Relaxed structures: amorphous SiO2/HfO2 with an oxide layer of 75% Na and 25% B

Each slab has the added oxide between SiO2 below and HfO2 above. Learned potentials melted, quenched and relaxed it. DFT then relaxed only its middle, for up to 12 steps.

A slab (B2Hf24Na6O102Si24), relaxed in r2SCAN:
158
Lattice="10.5 0 0 0 10.5 0 0 0 28" pbc="T T F"
O 0.461 9.756 5.113
O 0.655 1.933 5.219
O 9.621 7.134 5.309
O 3.019 0.403 5.546
O 9.746 4.379 5.613
Si 1.363 0.512 5.723
Si 9.87 8.713 5.807
O 8.379 9.39 5.797
Si 10.28 2.947 6.204
O 5.738 10.232 6.226
Si 9.252 5.818 6.256
Si 4.124 10.233 6.604
O 8.962 2.128 6.742
O 7.651 5.815 6.662
O 4.944 6.432 6.74
O 3.642 8.702 6.664
Si 7.14 9.61 6.854
O 2.16 6.698 7.203
O 1.25 0.537 7.339
O 0.056 8.493 7.26
Si 3.674 7.267 7.375
O 0.745 3.134 7.519
Si 6.43 6.566 7.454
O 6.796 8.162 7.517
O 10.139 5.967 7.613
Si 0.728 7.141 7.855
O 7.773 0.113 7.967
O 4.055 0.388 8.097
Si 8.644 1.46 8.193
Si 0.999 1.764 8.376
O 7.599 2.565 8.715
O 10.036 1.335 9.002
O 6.143 5.999 8.976
O 3.961 7.389 8.97
O 2.307 1.946 9.29
O 4.93 2.527 9.33
Si 3.824 1.367 9.355
O 0.741 7.325 9.513
Si 6.486 2.544 9.89
Si 5.244 6.94 9.952
O 6.674 4.046 10.487
O 8.777 7.924 10.549
O 6.445 7.968 10.457
O 3.962 0.428 10.689
Si 10.386 7.812 10.845
O 6.79 1.383 10.877
B 7.606 7.3 10.898
Na 2.742 8.466 11.067
O 0.582 9.239 11.185
O 4.57 6.572 11.357
O 0.365 1.463 11.495
Na 6.671 9.915 11.535
O 7.504 6.184 11.668
Si 7.314 4.564 11.841
Si 0.773 0.118 12.123
Na 8.655 1.564 12.057
O 8.761 3.914 12.182
O 10.449 6.906 12.193
Si 3.837 0.561 12.317
O 3.734 4.441 12.54
O 2.387 6.629 12.538
O 2.354 10.478 12.619
Si 3.881 6.031 12.753
O 4.151 2.036 12.883
O 6.28 4.021 12.98
O 4.878 10.031 12.994
Si 4.771 3.482 13.327
O 0.57 4.612 13.281
Si 0.98 6.197 13.267
O 10.337 10.319 13.472
Si 9.626 3.933 13.586
O 6.975 0.99 13.724
O 9.848 2.392 14.021
O 4.512 6.343 14.188
Si 5.93 10.45 14.265
O 6.569 8.977 14.557
Si 10.183 0.941 14.675
O 8.659 4.643 14.65
O 1.025 6.689 14.777
Na 2.537 2.681 14.945
Na 7.008 2.936 14.923
O 4.69 3.628 14.916
Na 10.024 8.51 14.855
O 8.149 7.341 15.132
O 1.108 0.955 15.444
B 7.039 8.07 15.447
O 5.039 0.465 15.519
O 8.992 0.432 15.621
Hf 4.485 5.435 16.073
O 2.665 4.581 16.265
Hf 8.377 5.742 16.336
O 6.54 4.97 16.503
O 10.2 4.83 16.697
O 6.457 7.798 16.678
Hf 1.329 6.1 16.852
O 3.245 7.062 16.925
O 10.329 7.603 16.935
O 6.711 2.351 17.067
O 10.151 2.357 17.151
O 3.137 1.886 17.264
Hf 5.076 1.003 17.416
Hf 8.453 1.159 17.426
Hf 1.223 1.004 17.474
O 6.97 10.419 17.929
O 1.784 9.672 18.003
O 4.67 4.682 18.119
O 9.918 0.024 18.213
O 4.603 9.773 18.241
O 8.29 4.935 18.405
Hf 6.554 3.826 18.453
Hf 10.076 3.788 18.549
Hf 3.228 8.314 18.516
Hf 6.525 8.579 18.548
Hf 3.064 3.532 18.564
O 1.445 4.793 18.603
Hf 10.324 8.627 18.607
O 8.398 7.865 19.006
O 1.356 2.255 19.1
O 4.973 2.335 19.072
O 8.416 2.441 19.07
O 1.446 7.407 19.1
O 4.979 7.402 19.132
O 3.162 3.51 20.718
O 6.663 3.511 20.719
O 10.165 3.509 20.721
O 3.165 8.76 20.716
O 6.667 8.762 20.715
O 10.167 8.761 20.714
O 3.164 0.983 20.911
O 6.666 0.985 20.913
O 10.164 0.982 20.915
O 3.165 6.234 20.914
O 6.662 6.233 20.913
O 10.161 6.233 20.915
Hf 1.413 2.097 21.202
Hf 4.915 2.098 21.2
Hf 8.416 2.098 21.204
Hf 1.413 7.347 21.199
Hf 4.914 7.349 21.2
Hf 8.412 7.347 21.201
Hf 3.163 4.761 22.303
Hf 6.661 4.761 22.303
Hf 10.163 4.761 22.305
Hf 3.164 10.011 22.301
Hf 6.665 10.012 22.301
Hf 10.164 10.009 22.302
O 1.414 0.656 22.728
O 4.913 0.657 22.725
O 8.413 0.658 22.73
O 1.414 3.465 22.675
O 4.913 3.465 22.673
O 8.415 3.466 22.676
O 1.413 5.907 22.726
O 4.913 5.907 22.727
O 8.41 5.907 22.729
O 1.413 8.715 22.67
O 4.916 8.717 22.671
O 8.414 8.716 22.672

A slab (B2Hf24Na6O102Si24), relaxed in r2SCAN:
158
Lattice="10.5 0 0 0 10.5 0 0 0 28" pbc="T T F"
O 3.448 8.718 5.02
O 6.03 9.548 5.15
O 0.634 7.739 5.175
O 8.596 8.468 5.508
O 4.009 0.845 5.616
Si 2.166 7.961 5.746
Si 4.506 9.771 5.731
O 7.993 0.663 5.782
O 9.42 3.087 5.9
Si 7.485 9.611 5.923
O 9.349 5.873 5.991
O 2.666 6.396 5.972
O 3.148 3.468 6.084
Si 9.773 7.464 6.064
O 10.472 0.589 6.166
Si 9.185 1.55 6.46
Si 3.411 1.947 6.679
Si 9.834 4.478 6.705
Si 2.521 4.906 6.68
O 0.948 4.583 6.854
O 1.863 9.152 6.86
Si 1.078 0.036 7.222
O 2.069 1.305 7.337
O 4.611 9.432 7.329
O 7.209 9.273 7.486
O 10.144 7.732 7.641
O 4.399 2.02 7.976
O 3.348 5.159 8.037
O 8.902 1.745 8.06
O 9.188 4.302 8.194
Si 5.838 8.989 8.284
O 0.243 10.16 8.562
O 5.655 7.423 8.672
Si 10.41 8.615 8.93
Si 4.179 2.045 9.613
Si 8.48 4.685 9.618
Si 3.254 4.956 9.641
Si 9.081 1.947 9.654
O 7.153 5.607 9.744
O 6.048 9.707 9.717
O 1.116 8.076 9.844
O 9.06 8.637 9.803
O 3.333 3.385 9.951
Si 5.852 6.55 10.009
O 8.146 3.19 10.148
O 0.08 2.376 10.172
O 1.854 5.514 10.211
O 5.657 2.058 10.312
O 4.541 5.67 10.306
O 9.656 5.464 10.382
O 8.706 0.63 10.513
O 3.34 0.91 10.477
Si 9.076 9.663 11.069
Si 0.551 5.5 11.178
O 5.973 7.612 11.268
Si 6.311 9.229 11.263
Si 1.092 8.221 11.476
Si 0.363 2.654 11.754
O 0.021 9.455 11.797
Si 5.755 1.609 11.882
O 7.817 9.165 11.935
O 2.561 8.267 12.036
O 5.666 10.479 12.042
Si 3.078 1.159 12.118
O 0.692 4.205 12.113
O 0.417 6.845 12.075
O 1.637 1.856 12.265
O 4.353 2.15 12.556
O 9.604 2.312 12.703
O 6.964 2.127 12.763
O 8.01 4.539 13.098
O 3.167 0.018 13.195
Na 7.842 6.735 13.172
Si 8.227 3.011 13.349
Hf 3.172 8.603 13.921
O 5.104 8.683 14.231
Na 0.52 3.206 14.621
O 2.852 6.732 14.688
Na 4.661 1.192 14.798
O 8.393 2.615 14.931
O 1.633 9.199 15.047
Na 5.904 4.144 15.167
O 7.616 7.596 15.339
O 7.44 0.015 15.374
O 2.401 1.936 15.377
O 1.956 4.63 15.405
B 2.907 5.61 15.425
Na 0.535 7.193 15.407
Hf 6.244 9.033 15.813
O 7.53 5.332 16.026
B 7.053 6.597 16.095
Hf 2.007 0.196 16.274
O 3.967 5.272 16.297
Hf 8.62 1.22 16.387
O 3.993 10.123 16.37
O 4.866 2.807 16.838
Hf 2.924 3.336 16.775
O 10.34 0.026 16.854
O 5.947 6.976 16.854
O 9.871 2.919 17.082
O 10.077 6.089 17.147
Hf 8.765 4.584 17.435
O 6.149 9.545 17.72
O 7.396 1.685 17.809
O 2.015 1.773 17.872
O 2.504 6.802 17.972
Hf 4.417 6.271 18.155
O 2.203 9.693 18.166
O 1.788 4.292 18.258
Hf 4.344 9.851 18.399
Hf 5.876 2.858 18.611
O 7.213 4.314 18.56
Hf 0.813 6.143 18.684
Hf 0.373 9.779 18.748
Hf 0.55 2.765 18.773
O 4.554 4.51 19.105
O 4.763 1.11 19.238
O 9.936 4.525 19.238
O 4.502 8.003 19.212
O 10.205 7.992 19.165
Na 7.414 10.367 19.244
O 9.973 1.015 19.287
O 0.709 2.79 20.876
O 5.958 2.78 20.877
O 0.711 6.278 20.871
O 5.96 6.282 20.874
O 0.711 9.781 20.875
O 5.961 9.776 20.876
O 3.433 2.779 21.07
O 8.681 2.784 21.067
O 3.435 6.279 21.067
O 8.684 6.282 21.064
O 3.435 9.779 21.067
O 8.686 9.785 21.069
Hf 4.55 1.029 21.36
Hf 9.799 1.035 21.36
Hf 4.55 4.531 21.359
Hf 9.802 4.533 21.357
Hf 4.553 8.029 21.36
Hf 9.802 8.031 21.355
Hf 1.965 2.781 22.458
Hf 7.215 2.782 22.46
Hf 1.966 6.279 22.455
Hf 7.218 6.28 22.457
Hf 1.966 9.778 22.457
Hf 7.216 9.78 22.459
O 0.672 1.037 22.829
O 5.922 1.03 22.83
O 0.673 4.537 22.833
O 5.925 4.534 22.83
O 0.674 8.03 22.827
O 5.925 8.031 22.833
O 3.112 1.028 22.883
O 8.363 1.033 22.885
O 3.115 4.53 22.883
O 8.366 4.532 22.883
O 3.115 8.029 22.883
O 8.366 8.03 22.88

A slab (B2Hf24Na6O102Si24), relaxed in r2SCAN:
158
Lattice="10.5 0 0 0 10.5 0 0 0 28" pbc="T T F"
O 6.463 9.793 5.221
O 0.962 0.732 5.274
O 8.982 10.395 5.281
O 3.79 0.089 5.502
O 9.45 2.54 5.522
O 8.366 7.775 5.459
O 7.145 3.904 5.601
O 9.337 5.275 5.832
Si 7.912 9.303 5.8
Si 9.97 1.032 5.882
O 4.889 5.607 5.905
O 4.597 8.189 5.949
Si 2.286 0.317 6.138
O 4.737 3.018 6.145
Si 5.062 9.721 6.059
Si 8.681 3.822 6.169
Si 5.747 4.28 6.336
Si 9.066 6.73 6.513
Si 4.341 6.861 6.81
O 0.046 7.358 6.843
O 1.889 9.407 6.85
O 2.49 1.681 7.012
O 2.732 6.909 7.155
Si 3.699 2.698 7.334
Si 1.471 7.931 7.407
O 7.829 9.237 7.433
O 9.979 0.842 7.498
O 5.452 10.163 7.598
O 8.748 3.639 7.789
O 8.011 6.479 7.773
O 3.157 4.156 7.875
O 6.177 4.528 7.887
O 5.326 6.929 8.119
O 0.675 4.201 8.513
Si 6.609 5.971 8.494
Si 6.807 9.943 8.488
O 4.516 2.015 8.553
O 7.63 0.82 8.744
Si 9.225 0.766 8.9
Si 9.759 3.631 9.047
O 1.116 8.213 8.992
Si 2.147 4.078 9.157
O 9.624 9.872 9.622
O 9.726 2.11 9.694
O 6.461 9.235 9.857
O 2.117 2.665 10.002
O 2.312 5.442 9.982
O 6.94 6.163 10.044
Si 5.092 2.563 10.059
Si 10.441 8.548 10.056
O 4.618 4.164 10.343
O 9.362 4.547 10.325
O 9.545 7.215 10.305
O 6.551 2.388 10.549
B 6.402 6.978 11.002
B 7.078 9.299 11.121
O 2.349 0.037 11.234
Si 9.615 5.876 11.229
O 2.585 7.652 11.249
Si 2.551 1.677 11.263
O 4.163 1.809 11.254
Si 2.163 6.102 11.433
O 5.185 6.628 11.495
Na 8.444 2.287 11.622
O 7.067 7.992 11.637
O 0.442 8.939 11.572
Si 4.769 5.058 11.682
O 7.544 10.332 11.768
O 0.616 5.864 11.927
Si 2.052 9.057 11.913
O 8.442 5.802 12.347
O 3.266 5.272 12.383
O 1.745 2.321 12.521
Na 5.952 1.234 12.615
O 5.955 4.471 12.632
Na 9.381 10.006 12.962
Si 7.419 4.923 13.282
O 2.442 8.874 13.434
O 8.218 3.579 13.631
Na 6.505 7.954 13.76
O 10.175 1.549 14.025
Si 1.278 1.896 14.06
O 2.437 0.852 14.478
O 6.978 5.882 14.504
O 5 9.395 14.541
O 8.116 9.368 14.777
Na 2.897 4.712 14.943
O 7.058 1.407 15.046
O 1.455 3.012 15.233
Hf 2.994 9.625 15.188
Hf 8.652 2.551 15.31
O 0.932 9.385 15.685
Hf 6.389 10.197 15.735
Hf 9.541 9.457 16.112
O 7.478 3.894 16.425
Hf 6.453 5.579 16.411
O 4.613 0.364 16.604
O 4.644 4.789 16.574
O 9.675 1.059 16.685
O 9.849 3.67 16.701
O 9.393 7.593 16.708
O 6.045 7.613 16.799
O 3.178 8.287 16.882
Hf 0.939 2.479 17.199
O 7.626 9.99 17.411
O 2.062 0.857 17.796
O 2.116 3.913 17.856
Na 1.348 8.86 17.994
Hf 4.592 7.801 18.066
O 7.499 5.796 18.194
Hf 8.681 4.048 18.314
Hf 3.905 0.725 18.374
Hf 3.912 4.235 18.382
Hf 8.708 0.792 18.517
Hf 8.791 7.367 18.499
O 7.612 2.4 18.597
O 9.821 9.386 18.848
O 10.199 2.423 18.933
O 4.702 2.483 18.865
O 9.985 5.903 18.949
O 4.683 5.995 18.965
O 4.861 9.525 18.985
O 3.588 0.703 20.597
O 8.841 0.709 20.582
O 3.588 4.192 20.604
O 8.841 4.204 20.583
O 3.591 7.691 20.596
O 8.843 7.702 20.58
O 0.866 0.705 20.792
O 6.111 0.705 20.78
O 0.866 4.203 20.795
O 6.113 4.202 20.786
O 0.869 7.705 20.787
O 6.115 7.701 20.776
Hf 4.993 2.453 21.082
Hf 10.25 2.455 21.074
Hf 4.996 5.951 21.081
Hf 10.252 5.955 21.07
Hf 4.998 9.451 21.074
Hf 10.253 9.454 21.072
Hf 2.333 0.701 22.183
Hf 7.582 0.705 22.165
Hf 2.331 4.199 22.187
Hf 7.585 4.205 22.168
Hf 2.333 7.7 22.181
Hf 7.584 7.704 22.163
O 8.872 2.458 22.54
O 8.873 5.958 22.534
O 3.625 9.446 22.544
O 8.872 9.455 22.532
O 3.624 2.445 22.561
O 1.181 2.452 22.611
O 6.433 2.454 22.602
O 3.624 5.949 22.556
O 1.181 5.955 22.608
O 6.434 5.958 22.602
O 1.182 9.452 22.609
O 6.433 9.454 22.595

A slab (B2Hf24Na6O102Si24), relaxed in r2SCAN:
158
Lattice="10.5 0 0 0 10.5 0 0 0 28" pbc="T T F"
O 3.967 4.629 5.045
O 3.258 1.998 5.28
O 1.226 3.705 5.336
O 4.621 7.228 5.378
Si 2.859 3.557 5.64
O 6.643 5.344 5.708
Si 5.016 5.669 5.792
O 6.356 9.007 6.042
O 9.648 1.973 6.108
O 9.304 4.615 6.088
O 8.404 7.239 6.146
O 3.869 9.921 6.097
Si 10.417 3.417 6.318
Si 4.815 8.59 6.312
O 8.76 9.915 6.269
Si 3.644 0.997 6.527
Si 8.084 5.656 6.473
Si 7.81 8.662 6.674
Si 8.967 0.831 7.057
O 5.014 1.647 7.115
O 2.965 3.715 7.251
O 4.716 5.544 7.37
O 7.546 1.38 7.615
O 2.458 1.23 7.669
O 0.539 3.223 7.837
O 4.599 8.04 7.841
O 2.336 6.853 8.025
O 8.011 5.58 8.101
Si 2.073 2.758 8.203
Si 6.07 1.26 8.262
Si 3.93 6.607 8.267
O 7.625 8.585 8.307
O 9.85 0.458 8.351
O 5.637 10.237 8.631
O 10.43 6.488 8.825
O 0.984 8.976 8.917
Si 1.224 7.39 9.076
Na 8.639 2.495 9.373
Si 9.021 5.853 9.359
Si 6.589 9.177 9.421
O 6.186 2.175 9.584
Si 0.235 10.252 9.574
O 2.554 3.201 9.659
O 4.078 6.153 9.797
O 9.333 4.499 10.19
O 1.24 0.794 10.297
O 8.164 6.853 10.282
O 5.628 8.274 10.327
O 7.489 9.968 10.495
O 1.734 7.155 10.591
O 9.912 9.743 10.88
O 9.898 2.304 11.144
Si 3.099 6.435 11.072
Si 6.044 2.506 11.201
Si 3.044 3.498 11.187
O 4.655 3.34 11.314
O 7.469 3.173 11.609
Si 0.78 1.616 11.698
O 2.736 5.008 11.685
Si 8.534 9.618 11.705
Si 9.049 3.824 11.759
Si 7.9 6.745 11.887
Si 5.351 7.996 11.907
O 3.819 7.511 12.034
O 5.787 1.221 12.121
O 2.073 2.561 12.062
O 6.327 6.771 12.304
O 8.447 5.365 12.397
O 8.537 8.149 12.393
O 8.023 0.091 12.898
O 5.659 9.26 12.855
O 0.77 0.655 13.027
O 10.019 3.687 13.131
Si 6.399 0.19 13.218
Na 2.161 9.135 13.715
B 1.047 1.022 14.429
Na 7.507 4.699 14.443
O 6.096 0.591 14.709
O 3.5 7.668 14.746
Hf 0.253 3.859 14.945
O 2.14 0.507 15.037
O 0.14 1.793 15.054
O 1.96 4.77 15.138
O 9.447 5.202 15.486
O 5.975 5.75 15.645
B 2.631 7.609 15.809
Hf 5.141 7.509 16.04
O 1.528 8.333 16.008
Na 9.102 0.628 16.394
O 6.726 8.755 16.428
Hf 5.786 0.073 16.668
O 4.123 9.339 16.671
O 3.175 6.802 16.849
O 0.498 3.76 17.061
O 7.738 3.906 17.097
Hf 2.23 5.032 17.069
O 0.431 10.25 17.129
Hf 2.409 10.452 17.076
O 9.137 7.521 17.157
O 4.292 1.303 17.283
O 4.105 4.184 17.256
O 7.131 1.209 17.515
Hf 6.077 5.049 17.524
Hf 9.375 5.492 17.462
O 5.471 6.921 17.935
O 0.775 6.277 17.951
Hf 0.264 8.483 17.957
O 2.172 1.514 18.457
O 7.663 6.025 18.484
Hf 7.506 8.073 18.518
O 9.447 1.506 18.586
Hf 3.929 2.714 18.627
Hf 0.502 2.586 18.726
Hf 7.81 2.622 18.662
Na 4.19 8.47 18.714
O 2.127 9.106 18.814
O 5.84 3.606 19.082
O 2.313 4.042 19.089
O 9.209 9.071 19.149
O 6.096 9.399 19.089
O 9.429 4.049 19.155
Na 2.272 6.731 19.564
O 0.575 2.703 20.778
O 4.08 2.703 20.783
O 7.576 2.705 20.781
O 0.578 7.952 20.778
O 4.079 7.953 20.781
O 7.573 7.954 20.783
O 0.579 5.228 20.974
O 4.08 5.23 20.974
O 7.574 5.231 20.975
O 0.577 10.48 20.973
O 4.08 10.48 20.974
O 7.575 10.482 20.973
Hf 2.33 4.114 21.261
Hf 5.827 4.113 21.265
Hf 9.326 4.114 21.263
Hf 2.328 9.366 21.26
Hf 5.828 9.363 21.264
Hf 9.327 9.365 21.262
Hf 4.08 1.449 22.365
Hf 0.578 1.453 22.363
Hf 7.578 1.451 22.365
Hf 0.579 6.7 22.362
Hf 4.079 6.7 22.365
Hf 7.576 6.699 22.367
O 2.324 2.746 22.735
O 5.831 2.744 22.741
O 9.33 2.744 22.738
O 2.325 7.994 22.732
O 5.827 7.993 22.739
O 9.329 7.991 22.733
O 2.33 0.304 22.787
O 5.829 0.301 22.792
O 9.327 0.302 22.789
O 5.826 5.55 22.796
O 2.331 5.552 22.788
O 9.327 5.55 22.789

A slab (B2Hf24Na6O102Si24), relaxed in r2SCAN:
158
Lattice="10.5 0 0 0 10.5 0 0 0 29" pbc="T T F"
O 2.502 4.258 5.407
O 5.231 5.897 5.629
O 10.445 3.09 5.825
Si 3.899 4.96 6.056
O 7.493 2.953 6.25
O 7.966 6.501 6.285
Si 1.437 3.488 6.42
O 4.702 3.563 6.384
Si 9.06 3.06 6.765
Si 6.396 6.218 6.773
O 0.376 6.528 6.798
O 3.147 6.063 7.029
O 2.119 2.193 7.084
Si 6.14 3.351 7.133
Si 9.309 6.097 7.168
O 9.16 4.525 7.41
O 5.918 7.503 7.628
O 6.425 4.864 7.71
Si 1.668 5.991 7.719
O 9.197 1.808 7.799
O 1.319 4.409 7.779
O 5.834 2.175 8.202
O 3.481 0.656 8.448
O 5.696 10.062 8.367
Si 2.323 1.757 8.636
O 9.209 6.753 8.617
Si 6.169 8.598 8.788
Si 5.029 0.92 8.867
O 7.749 8.847 8.979
O 0.892 1.212 9.158
O 1.892 6.64 9.199
Si 9.854 1.72 9.281
O 2.947 2.899 9.591
Si 8.728 7.812 9.726
O 9.675 3.215 9.874
O 5.353 8.096 10.05
O 9.197 0.638 10.34
Na 5.47 5.904 10.251
O 5.488 1.082 10.426
O 9.897 8.632 10.492
Si 1.913 6.109 10.749
O 3.303 5.207 10.815
O 7.914 6.918 10.844
Na 3.281 8.867 10.796
O 0.785 4.951 10.95
Si 3.375 3.606 10.995
O 4.995 3.492 11.208
Si 10.32 3.72 11.28
Si 9.971 10.048 11.309
Si 5.749 2.131 11.623
O 0.935 0.041 11.66
O 1.977 7.281 11.767
O 3.157 0.599 11.894
O 0.336 2.375 11.966
O 7.223 2.667 12.06
O 2.623 2.929 12.208
Si 1.697 1.443 12.313
O 9.222 4.322 12.295
Si 7.694 6.86 12.441
B 4.274 0.312 12.572
O 7.008 5.4 12.785
O 4.495 9.492 12.846
O 9.255 9.74 12.821
O 5.232 1.274 12.914
Si 7.795 3.962 12.896
O 6.613 7.924 12.983
O 9.13 7.125 13.166
Si 5.476 8.678 13.842
O 1.529 1.214 13.927
Na 2.317 7.032 13.855
Si 9.587 8.513 13.905
Na 7.884 0.98 13.993
O 7.771 3.54 14.448
O 0.605 8.563 14.525
O 4.509 7.643 14.647
O 6.178 9.752 14.832
B 2.325 1.345 15.017
O 2.984 2.546 15.236
O 8.667 8.546 15.243
O 5.155 4.125 15.659
O 2.438 0.289 15.862
Hf 7.056 4.592 16.01
Si 4.24 2.905 16.17
Hf 1.154 9.338 16.327
O 8.032 0.969 16.417
O 5.145 1.599 16.403
O 8.926 5.484 16.397
O 2.96 5.713 16.51
O 6.459 6.511 16.555
Hf 4.405 7.123 16.58
Hf 6.195 10.481 16.649
Hf 8.441 7.447 16.886
O 2.605 8.335 17.228
O 0.033 0.217 17.269
O 4.929 9.008 17.33
Si 9.297 1.233 17.403
O 9.87 2.757 17.399
O 10.339 8.057 17.473
O 3.7 3.318 17.694
O 7.471 9.047 17.739
O 7.347 3.804 17.799
Hf 9.512 4.577 18.202
Hf 2.772 5.115 18.349
O 0.793 5.583 18.694
O 4.107 6.556 18.693
O 8.755 6.438 18.827
O 6.134 0.879 18.885
O 8.675 0.991 18.966
Hf 3.657 8.909 18.999
O 3.196 0.347 19.113
Hf 3.835 2.173 19.448
Hf 7.265 2.565 19.385
Hf 0.043 7.476 19.384
Hf 7.344 9.803 19.516
Na 0.554 0.628 19.714
Na 6.409 6.3 19.683
O 2.384 3.477 19.834
O 8.911 3.649 19.918
O 1.81 8.501 19.853
O 5.492 3.337 19.953
O 5.574 8.863 19.953
O 9.122 8.873 19.99
O 0.275 2.105 21.586
O 3.772 2.105 21.586
O 7.274 2.107 21.585
O 0.276 7.355 21.588
O 3.774 7.355 21.589
O 7.277 7.356 21.588
O 0.281 4.632 21.783
O 3.779 4.631 21.782
O 7.28 4.634 21.78
O 0.279 9.881 21.782
O 3.778 9.881 21.782
O 7.279 9.882 21.779
Hf 2.029 3.517 22.072
Hf 5.529 3.518 22.07
Hf 9.029 3.519 22.07
Hf 2.028 8.767 22.074
Hf 5.528 8.769 22.071
Hf 9.028 8.768 22.072
Hf 0.279 0.854 23.17
Hf 3.779 0.854 23.17
Hf 7.28 0.854 23.169
Hf 0.281 6.103 23.172
Hf 3.781 6.102 23.172
Hf 7.281 6.103 23.172
O 2.025 2.147 23.545
O 5.526 2.148 23.541
O 9.026 2.148 23.541
O 2.026 7.396 23.547
O 5.527 7.397 23.544
O 9.029 7.398 23.545
O 2.032 4.955 23.597
O 5.532 4.956 23.596
O 9.03 4.957 23.596
O 2.03 10.205 23.596
O 5.531 10.207 23.595
O 9.029 10.206 23.596

A slab (B2Hf24Na6O102Si24), relaxed in r2SCAN:
158
Lattice="10.5 0 0 0 10.5 0 0 0 28" pbc="T T F"
O 4.016 4.548 5.18
O 1.372 5.433 5.299
O 9.2 5.596 5.252
O 5.059 8.904 5.261
O 6.581 5.103 5.386
O 3.246 7.139 5.359
O 7.426 7.683 5.425
O 5.934 2.507 5.544
O 7.062 10.428 5.498
O 8.515 2.015 5.647
O 2.529 9.743 5.638
O 0.161 3.307 5.82
Si 2.9 5.617 5.767
Si 7.759 6.128 5.834
O 0.315 0.647 5.95
Si 5.436 4.038 5.851
Si 3.629 8.592 5.931
Si 6.535 8.962 5.927
Si 0.003 4.905 5.973
Si 7.073 1.446 6.077
Si 9.963 1.967 6.35
Si 1.467 10.311 6.723
O 2.956 5.472 7.393
O 7.894 6.068 7.445
O 0.84 8.974 7.441
O 5.168 4.098 7.467
O 10.377 5.223 7.572
O 3.792 8.636 7.567
O 6.391 8.9 7.566
O 7.075 1.338 7.696
O 2.117 0.875 7.796
O 5.305 6.587 7.926
O 9.82 1.981 7.97
Si 4.356 5.309 8.191
O 4.625 1.343 8.275
Si 5.158 8.145 8.308
Si 9.157 5.873 8.425
Si 6.14 1.578 8.929
O 9.645 7.376 8.938
Si 10.45 8.842 8.875
Si 3.167 1.116 8.968
Na 0.452 3.306 9.123
O 9.323 10.007 9.266
O 8.731 4.777 9.545
O 2.754 2.554 9.648
O 6.421 3.066 9.572
O 3.946 4.91 9.712
O 5.481 8.36 9.851
O 6.886 0.547 9.976
O 3.151 10.416 10.041
O 1.016 8.849 10.092
Si 8.53 0.662 10.197
Si 7.782 3.621 10.287
O 8.794 2.311 10.424
Si 3.307 3.74 10.623
Na 7.765 8.416 10.884
Si 2.365 9.25 10.902
O 3.274 7.878 10.987
Si 4.867 7.815 11.274
O 5.532 6.375 11.549
O 7.354 4.353 11.65
O 8.765 0.028 11.682
O 2.054 4.09 11.67
O 4.117 3.223 11.948
O 5.377 8.928 12.299
Si 6.835 5.744 12.411
O 8.03 6.785 12.439
O 2.137 9.768 12.383
B 2.925 3.513 12.682
Na 9.776 3.576 12.727
Si 8.399 0.61 13.214
O 8.211 2.152 13.349
Na 9.504 8.032 13.725
O 7.09 10.291 13.675
O 6.151 5.285 13.826
Si 5.791 9.376 13.832
O 2.685 3.242 13.942
O 9.643 10.453 14.102
Hf 2.591 9.343 14.293
O 3.57 7.37 14.404
O 4.516 10.155 14.431
O 6.242 8.043 14.607
O 1.064 8.11 14.552
O 0.028 2.334 14.677
O 1.039 5.36 14.801
O 1.671 0.425 15.113
Na 4.104 1.796 15.12
Hf 5.24 6.438 15.148
Si 0.083 0.768 15.175
Na 8.288 3.038 15.428
Hf 1.271 3.609 15.521
Hf 1.996 6.839 15.739
O 3.7 5.651 16.34
O 2.78 8.664 16.547
O 9.986 0.618 16.674
O 6.607 6.385 16.7
O 2.771 3.144 16.825
O 10.133 3.964 16.761
O 9.795 8.412 16.863
O 6.69 9.353 16.875
O 6.748 3.535 17.174
Hf 7.976 7.895 17.254
O 1.419 5.97 17.723
O 4.298 0.659 17.979
O 7.378 1.423 18.138
B 7.466 2.75 18.055
Hf 10.229 9.861 18.231
O 1.594 0.546 18.308
Hf 3.284 5.032 18.268
Hf 2.998 9.45 18.291
Hf 10.277 4.952 18.38
Hf 6.67 5.188 18.384
O 8.516 6.171 18.398
Hf 6.199 10.32 18.436
Hf 2.883 2.054 18.466
O 4.889 5.984 18.729
O 4.426 3.39 18.922
O 8.251 3.548 18.914
O 1.215 8.656 18.943
O 8.266 9.081 18.897
O 1.393 3.579 18.973
O 4.801 8.843 18.971
O 3.01 4.815 20.554
O 6.512 4.816 20.554
O 10.011 4.815 20.553
O 3.009 10.067 20.566
O 6.512 10.066 20.564
O 10.009 10.067 20.569
O 3.011 2.287 20.753
O 6.508 2.288 20.754
O 10.009 2.288 20.755
O 3.01 7.541 20.758
O 6.509 7.54 20.757
O 10.01 7.54 20.759
Hf 1.26 3.401 21.035
Hf 4.76 3.401 21.038
Hf 8.258 3.402 21.036
Hf 4.761 8.653 21.048
Hf 8.26 8.654 21.049
Hf 1.26 8.655 21.051
Hf 3.01 0.818 22.148
Hf 6.509 0.816 22.147
Hf 10.008 0.82 22.149
Hf 3.01 6.063 22.14
Hf 6.509 6.063 22.14
Hf 10.009 6.062 22.14
O 1.259 4.767 22.51
O 4.761 4.767 22.511
O 8.262 4.768 22.51
O 1.261 10.021 22.525
O 4.764 10.019 22.522
O 8.258 10.021 22.525
O 1.26 1.963 22.565
O 4.758 1.961 22.568
O 8.257 1.963 22.566
O 1.26 7.207 22.569
O 4.758 7.207 22.57
O 8.257 7.208 22.569
